Relaxed surfaces of Fe3Sn (P63/mmc)

Miller indices refer to the conventional cell with roughly a = 5.4 Å, c = 4.4 Å. A slab's termination, or an adsorbate's site, needn't be the most stable one. Unless it was free, the lattice is the bulk crystal's, which may come from another functional.

A (0001) slab with H added as an adsorbate (12 Fe, 1 H and 4 Sn atoms, net moment 32.3 μB), relaxed in r2SCAN with the first 8 atoms held:
17
Lattice="5.484 0 0 -2.742 4.7493 0 0 0 20.8064" pbc="T T F"
Sn 0 3.166 5.56
Fe 1.287 0.743 5.988
Fe 4.197 0.743 5.988
Fe 2.742 3.263 5.988
Fe 0 1.444 8.033
Fe -1.491 4.027 8.033
Fe 1.491 4.027 8.033
Sn 2.742 1.583 8.134
Sn 0 3.166 10.147
Fe 1.238 0.715 10.295
Fe 4.246 0.715 10.295
Fe 2.742 3.32 10.295
Fe 0 1.52 12.356
Fe -1.426 3.989 12.356
Fe 1.425 3.989 12.356
Sn 2.742 1.583 12.691
H -0.001 3.166 13.134

A (0001) slab with H added as an adsorbate (12 Fe, 1 H and 4 Sn atoms, net moment 32.4 μB), relaxed in r2SCAN with the first 8 atoms held:
17
Lattice="5.484 0 0 -2.742 4.7493 0 0 0 20.8064" pbc="T T F"
Sn 0 3.166 5.56
Fe 1.287 0.743 5.988
Fe 4.197 0.743 5.988
Fe 2.742 3.263 5.988
Fe 0 1.444 8.033
Fe -1.491 4.027 8.033
Fe 1.491 4.027 8.033
Sn 2.742 1.583 8.134
Sn 0 3.166 10.214
Fe 1.243 0.718 10.256
Fe 4.241 0.718 10.256
Fe 2.742 3.313 10.256
Fe 0 1.488 12.341
Fe -1.454 4.005 12.341
Fe 1.454 4.005 12.341
Sn 2.742 1.583 12.677
H 0 0 13.301

A (0001) slab (12 Fe and 4 Sn atoms, net moment 32.5 μB), relaxed in r2SCAN with the first 8 atoms held:
16
Lattice="5.484 0 0 -2.742 4.7493 0 0 0 20.8064" pbc="T T F"
Sn 0 3.166 5.56
Fe 1.287 0.743 5.988
Fe 4.197 0.743 5.988
Fe 2.742 3.263 5.988
Fe 0 1.444 8.033
Fe -1.491 4.027 8.033
Fe 1.491 4.027 8.033
Sn 2.742 1.583 8.134
Sn 0 3.166 10.179
Fe 1.249 0.721 10.274
Fe 4.235 0.721 10.274
Fe 2.742 3.307 10.274
Fe 0 1.486 12.319
Fe -1.455 4.006 12.319
Fe 1.455 4.006 12.319
Sn 2.742 1.583 12.746
